Relaxed structures: Pnma CaSnO3(010) on Amm2 BaTiO3(100)

1 cell of CaSnO3(010) on 2 of BaTiO3(100), with [001] along [010]; the film is strained by +2.9% and +0.0% in the plane and −0.8% along its normal. The learned potential PET-MAD placed the film on the substrate, for up to three pairs of terminations. DFT then relaxed up to 6 Å on each side of the interface, with the rest of the substrate held and the rest of the film rigid, and the same atoms of each slab alone.

The interface (10 Ba, 10 Ca, 60 O, 10 Sn and 10 Ti atoms), relaxed in r2SCAN+rVV10:
100
Lattice="-4.0028 4.0134 0 -4.024 -4.0134 0 0 0 51.2" pbc="T T F"
O -5.97 -1.949 6.801
O -1.956 -1.949 6.801
Ba -8.022 -0.003 6.849
Ba -4.009 -0.003 6.849
O -3.953 -1.967 8.708
O -5.979 0.068 8.708
O -1.966 0.068 8.708
Ti -6.043 1.973 8.693
O -3.942 2.046 8.708
Ti -2.029 1.973 8.693
O -5.971 -1.951 10.736
O -1.958 -1.951 10.736
Ba -8.021 0.003 10.745
Ba -4.007 0.003 10.745
O -3.937 -1.958 12.706
Ti -2.053 -2.048 12.706
O -5.971 0.081 12.706
O -1.958 0.081 12.706
Ti -2.043 1.965 12.706
O -3.927 2.055 12.706
Ba -4.019 -4.008 14.692
O -5.97 -1.952 14.692
O -1.957 -1.952 14.692
Ba -4.008 0.005 14.692
O -3.937 -1.958 16.678
Ti -2.053 -2.048 16.678
O -5.971 0.081 16.678
O -1.958 0.081 16.678
Ti -2.043 1.965 16.678
O -3.927 2.055 16.678
Ba -4.019 -4.008 18.663
O -5.97 -1.952 18.663
O -1.957 -1.952 18.663
Ba -4.008 0.005 18.663
O -5.967 0.087 20.626
Ti -6.061 1.949 20.65
O -3.922 2.059 20.625
O -3.926 -1.958 20.671
O -1.958 0.093 20.671
Ti -2.059 1.96 20.651
O -6.024 -1.895 22.633
Ba -4.022 0.01 22.622
O -5.902 2.009 22.634
Ba -3.994 4.004 22.622
O -3.942 -1.918 24.482
O -1.919 0.078 24.483
Ti -2.122 -2.049 24.627
Ti -2.043 1.897 24.628
O -6.005 0.112 24.819
O -3.896 2.021 24.819
Ca -4.16 -0.152 26.423
Ca -0.153 -0.148 26.424
O -5.543 -2.17 26.48
O -2.176 -1.524 26.48
O -6.445 0.029 28.023
O -3.98 1.582 28.022
Sn -6.02 -1.967 28.438
Sn -5.975 2.011 28.438
O -4.004 -1.588 28.81
O -1.587 0.014 28.809
Ca -3.857 -3.752 30.36
Ca -3.751 0.165 30.362
O -5.734 1.441 30.381
O -2.565 2.289 30.381
O -4.006 -1.602 31.907
O -1.601 0.011 31.904
Sn -6.008 -1.99 32.323
Sn -1.994 -1.988 32.322
O -6.391 0.024 32.742
O -3.984 1.639 32.739
O -5.433 -2.256 34.278
O -2.256 -1.408 34.277
Ca -4.244 -0.133 34.277
Ca -4.141 3.791 34.278
O -6.388 0.024 35.812
O -3.984 1.64 35.815
Sn -6.008 -1.988 36.233
Sn -1.994 -1.99 36.233
O -4.007 -1.603 36.651
O -1.602 0.011 36.653
Ca -3.85 -3.756 38.189
Ca -3.747 0.171 38.188
O -5.734 1.444 38.188
O -2.558 2.292 38.188
O -4.006 -1.602 39.727
O -1.601 0.011 39.724
Sn -6.002 -1.983 40.138
Sn -5.99 2.028 40.138
O -6.384 0.03 40.585
O -3.978 1.644 40.585
O -5.431 -2.25 42.078
O -2.256 -1.413 42.078
Ca -4.234 -0.106 42.172
Ca -4.11 3.795 42.171
O -6.245 0.04 43.692
O -3.969 1.782 43.696
Sn -2.079 -1.946 44.017
Sn -1.941 1.941 44.017
O -4.031 -1.532 44.395
O -1.53 -0.014 44.393

The strained slab of Pnma CaSnO3(010) alone (10 Ca, 30 O and 10 Sn atoms), relaxed in r2SCAN+rVV10:
50
Lattice="-4.0028 4.0134 0 -4.024 -4.0134 0 0 0 32" pbc="T T F"
O -5.478 -2.177 7.047
O -2.179 -1.46 7.047
Ca -4.112 -0.347 7.267
Ca -0.345 -0.1 7.266
O -6.471 0.018 8.594
O -3.989 1.554 8.596
Sn -6.037 -1.987 8.975
Sn -5.993 1.993 8.975
O -4.008 -1.557 9.4
O -1.554 0.007 9.399
O -5.742 1.441 10.939
O -2.563 2.28 10.939
Ca -3.848 -3.757 10.954
Ca -3.755 0.174 10.954
O -4.009 -1.606 12.471
O -1.603 0.007 12.468
Sn -6.01 -1.994 12.887
Sn -6 2.021 12.886
O -6.394 0.02 13.306
O -3.987 1.635 13.303
O -5.436 -2.26 14.842
O -2.259 -1.412 14.841
Ca -4.247 -0.137 14.841
Ca -4.143 3.787 14.842
O -6.39 0.02 16.376
O -3.986 1.636 16.379
Sn -6.01 -1.992 16.797
Sn -5.999 2.02 16.797
O -4.009 -1.607 17.215
O -1.605 0.007 17.217
Ca -3.853 -3.76 18.753
Ca -3.75 0.167 18.752
O -5.736 1.441 18.752
O -2.561 2.288 18.752
O -4.009 -1.606 20.291
O -1.603 0.007 20.288
Sn -6.004 -1.987 20.702
Sn -5.992 2.025 20.702
O -6.386 0.026 21.149
O -3.98 1.64 21.149
O -5.433 -2.254 22.642
O -2.258 -1.416 22.642
Ca -4.237 -0.11 22.736
Ca -4.112 3.791 22.735
O -6.247 0.037 24.256
O -3.972 1.778 24.259
Sn -2.081 -1.95 24.581
Sn -1.943 1.937 24.581
O -4.033 -1.535 24.959
O -1.532 -0.018 24.957

The interface (10 Ba, 10 Ca, 60 O, 10 Sn and 10 Ti atoms), relaxed in r2SCAN+rVV10:
100
Lattice="-4.0028 4.0134 0 -4.024 -4.0134 0 0 0 51.2" pbc="T T F"
O -3.867 -1.916 6.82
O -5.926 0.146 6.822
O -1.912 0.146 6.822
O -3.857 2.097 6.82
Ti -6.071 1.95 6.941
Ti -2.057 1.95 6.941
Ba -8.018 0.006 8.738
Ba -4.005 0.006 8.738
O -5.963 -1.945 8.82
O -5.952 2.068 8.82
Ti -2.073 -2.066 10.823
O -3.916 -1.949 10.806
O -5.96 0.1 10.807
O -1.947 0.1 10.807
Ti -2.062 1.947 10.823
O -3.906 2.064 10.806
Ba -4.019 -4.008 12.788
O -5.97 -1.952 12.788
O -1.957 -1.952 12.788
Ba -4.008 0.005 12.788
O -3.937 -1.958 14.773
Ti -2.053 -2.048 14.773
O -5.971 0.081 14.773
O -1.958 0.081 14.773
Ti -2.043 1.965 14.773
O -3.927 2.055 14.773
Ba -4.019 -4.008 16.759
O -5.97 -1.952 16.759
O -1.957 -1.952 16.759
Ba -4.008 0.005 16.759
O -3.937 -1.958 18.745
Ti -2.053 -2.048 18.745
O -5.971 0.081 18.745
O -1.958 0.081 18.745
Ti -2.043 1.965 18.745
O -3.927 2.055 18.745
Ba -4.024 -4.005 20.723
O -5.961 -1.959 20.728
O -1.964 -1.942 20.727
Ba -4.004 -0.001 20.723
O -3.921 -1.947 22.742
O -5.985 0.084 22.67
O -1.948 0.099 22.742
Ti -6.052 1.943 22.715
O -3.925 2.042 22.67
Ti -2.065 1.969 22.714
Ba -4.029 -4.001 24.673
O -6.047 -1.856 24.692
Ba -4.001 -0.005 24.674
O -5.865 1.985 24.692
O -3.948 -2.282 26.605
O -2.283 0.071 26.605
Sn -5.932 -1.95 26.811
Sn -1.956 -1.912 26.811
O -5.642 0.069 27.096
O -3.939 2.385 27.095
Ca -7.757 0.237 28.739
Ca -3.776 0.27 28.74
O -2.458 -1.699 28.785
O -1.695 1.561 28.785
O -5.543 0.068 30.294
O -3.941 2.485 30.291
Sn -5.96 -1.923 30.727
Sn -5.932 2.074 30.727
O -3.937 -2.317 31.133
O -2.319 0.084 31.132
O -6.211 -1.347 32.669
Ca -4.087 -0.164 32.669
Ca -0.16 -0.071 32.67
O -5.355 1.826 32.669
O -3.933 -2.311 34.206
O -2.314 0.091 34.209
Sn -5.944 -1.922 34.625
Sn -1.932 -1.922 34.624
O -5.554 0.077 35.041
O -3.933 2.48 35.044
O -2.511 -1.659 36.579
Ca -7.706 0.239 36.58
Ca -3.781 0.333 36.579
O -1.656 1.516 36.58
O -5.555 0.077 38.116
O -3.933 2.477 38.114
Sn -5.946 -1.922 38.535
Sn -1.931 -1.922 38.535
O -3.933 -2.309 38.955
O -2.313 0.091 38.953
O -6.206 -1.342 40.486
Ca -4.096 -0.158 40.467
Ca -0.162 -0.076 40.468
O -5.355 1.828 40.485
O -3.936 -2.367 42.027
O -2.371 0.086 42.026
Sn -5.954 -1.899 42.445
Sn -5.91 2.081 42.445
O -5.475 0.076 42.828
O -3.933 2.561 42.826
Ca -3.835 -3.574 44.167
Ca -3.578 0.191 44.164
O -2.46 -1.742 44.378
O -1.744 1.565 44.379

The strained slab of Pnma CaSnO3(010) alone (10 Ca, 30 O and 10 Sn atoms), relaxed in r2SCAN+rVV10:
50
Lattice="-4.0028 4.0134 0 -4.024 -4.0134 0 0 0 32" pbc="T T F"
O -3.915 -2.377 7.053
O -2.381 0.108 7.053
Sn -5.864 -1.977 7.435
Sn -1.985 -1.842 7.435
O -5.709 0.055 7.744
O -3.955 2.321 7.743
Ca -7.702 0.192 9.268
Ca -3.824 0.328 9.268
O -2.515 -1.658 9.369
O -1.657 1.506 9.369
O -5.581 0.068 10.845
O -3.942 2.448 10.843
Sn -5.954 -1.933 11.307
Sn -1.94 -1.932 11.307
O -3.937 -2.289 11.74
O -2.293 0.085 11.739
O -6.211 -1.346 13.248
Ca -4.087 -0.163 13.248
Ca -0.16 -0.07 13.249
O -5.355 1.827 13.248
O -3.933 -2.31 14.784
O -2.314 0.092 14.787
Sn -5.944 -1.922 15.203
Sn -1.932 -1.921 15.202
O -5.554 0.078 15.619
O -3.933 2.481 15.622
O -2.512 -1.658 17.157
Ca -7.706 0.24 17.158
Ca -3.782 0.333 17.157
O -1.656 1.517 17.158
O -5.555 0.078 18.695
O -3.933 2.478 18.692
Sn -5.946 -1.921 19.113
Sn -1.931 -1.922 19.113
O -3.933 -2.308 19.533
O -2.313 0.092 19.531
Ca -4.096 -0.157 21.045
Ca -0.162 -0.076 21.046
O -6.207 -1.342 21.064
O -5.355 1.829 21.064
O -3.937 -2.366 22.605
O -2.371 0.087 22.604
Sn -5.955 -1.898 23.023
Sn -5.91 2.082 23.023
O -5.475 0.077 23.406
O -3.933 2.562 23.405
Ca -3.835 -3.573 24.745
Ca -3.578 0.192 24.743
O -2.46 -1.741 24.957
O -1.744 1.565 24.957

The interface (10 Ba, 10 Ca, 60 O, 10 Sn and 10 Ti atoms), relaxed in r2SCAN+rVV10:
100
Lattice="-4.0028 4.0134 0 -4.024 -4.0134 0 0 0 51.2" pbc="T T F"
O -5.97 -1.949 6.764
O -1.956 -1.949 6.764
Ba -8.022 -0.003 6.812
Ba -4.009 -0.003 6.812
O -3.953 -1.967 8.671
O -5.979 0.068 8.671
O -1.966 0.068 8.671
Ti -6.043 1.973 8.656
O -3.942 2.046 8.671
Ti -2.029 1.973 8.656
O -5.971 -1.951 10.699
O -1.958 -1.951 10.699
Ba -8.021 0.003 10.708
Ba -4.007 0.003 10.708
O -3.937 -1.958 12.669
Ti -2.053 -2.048 12.669
O -5.971 0.081 12.669
O -1.958 0.081 12.669
Ti -2.043 1.965 12.669
O -3.927 2.055 12.669
Ba -4.019 -4.008 14.655
O -5.97 -1.952 14.655
O -1.957 -1.952 14.655
Ba -4.008 0.005 14.655
O -3.937 -1.958 16.641
Ti -2.053 -2.048 16.641
O -5.971 0.081 16.641
O -1.958 0.081 16.641
Ti -2.043 1.965 16.641
O -3.927 2.055 16.641
Ba -4.019 -4.008 18.627
O -5.97 -1.952 18.627
O -1.957 -1.952 18.627
Ba -4.008 0.005 18.627
O -3.928 -1.953 20.623
O -5.966 0.096 20.603
O -1.951 0.094 20.6
Ti -6.064 1.949 20.609
Ti -2.051 1.948 20.602
O -3.918 2.057 20.623
O -5.975 -1.934 22.587
O -1.965 -1.93 22.6
Ba -8.007 -0.014 22.628
Ba -3.991 -0.015 22.629
O -5.973 0.141 24.424
O -1.984 0.128 24.451
Ti -5.987 1.879 24.549
Ti -1.971 1.876 24.526
O -3.97 -1.933 24.74
O -3.99 2.15 24.731
O -5.991 -1.756 26.447
O -1.969 -1.912 26.633
Sn -4.005 -1.688 26.876
Sn -3.953 2.323 26.859
O -3.809 0.268 27.044
O -3.999 -3.719 27.334
Ca -1.968 0.508 28.743
O -4.651 -1.537 28.834
Ca -5.883 0.446 28.803
O -3.802 1.984 28.849
O -2.092 -1.257 30.274
O -7.586 0.344 30.456
Sn -4.08 -1.693 30.777
Sn -4.088 2.387 30.787
O -4.471 0.358 31.128
O -2.062 1.953 31.2
O -3.514 -1.9 32.725
Ca -6.248 0.123 32.725
Ca -2.322 0.216 32.726
O -4.349 2.953 32.725
O -4.475 0.377 34.264
O -2.071 1.989 34.261
Sn -4.094 -1.635 34.679
Sn -4.082 2.378 34.68
O -3.713 -3.649 35.096
O -2.092 -1.247 35.099
O -4.673 -1.372 36.634
Ca -1.841 0.526 36.635
Ca -5.943 0.619 36.635
O -3.817 1.803 36.635
O -3.714 -3.65 38.172
O -2.092 -1.25 38.17
Sn -4.092 -1.636 38.59
Sn -4.083 2.378 38.59
O -4.474 0.378 39.008
O -2.07 1.991 39.01
O -3.514 -1.899 40.541
Ca -6.257 0.129 40.522
Ca -2.324 0.21 40.523
O -4.344 2.958 40.541
O -4.533 0.373 42.081
O -2.074 1.933 42.082
Sn -4.069 -1.645 42.5
Sn -4.092 2.401 42.5
O -2.092 -1.166 42.882
O -7.636 0.363 42.883
Ca -5.74 0.478 44.22
Ca -1.972 0.726 44.222
O -4.621 -1.455 44.434
O -3.905 1.851 44.434
